Relaxed crystal structures

RbH (P63/mmc), relaxed in r2SCAN:
{"group": "P6_3/mmc", "cell": {"a": 4.122, "c": 7.224}, "sites": [["Rb", "2c", "1/3", "2/3", 0.25], ["H", "2a", 0, 0, 0]]}

RaO (P63/mmc), relaxed in r2SCAN:
{"group": "P6_3/mmc", "cell": {"a": 3.921, "c": 6.81}, "sites": [["Ra", "2c", "1/3", "2/3", 0.25], ["O", "2a", 0, 0, 0]]}

KI (P63/mmc), relaxed in r2SCAN:
{"group": "P6_3/mmc", "cell": {"a": 4.905, "c": 8.583}, "sites": [["I", "2c", "1/3", "2/3", 0.25], ["K", "2a", 0, 0, 0]]}

KCl (P63/mmc), relaxed in r2SCAN:
{"group": "P6_3/mmc", "cell": {"a": 4.322, "c": 7.721}, "sites": [["K", "2c", "1/3", "2/3", 0.25], ["Cl", "2a", 0, 0, 0]]}

NaF (P63/mmc), relaxed in r2SCANh:
{"group": "P6_3/mmc", "cell": {"a": 3.17, "c": 5.552}, "sites": [["F", "2c", "1/3", "2/3", 0.25], ["Na", "2a", 0, 0, 0]]}

KF (P63/mmc), relaxed in r2SCAN:
{"group": "P6_3/mmc", "cell": {"a": 3.659, "c": 6.444}, "sites": [["K", "2c", "1/3", "2/3", 0.25], ["F", "2a", 0, 0, 0]]}
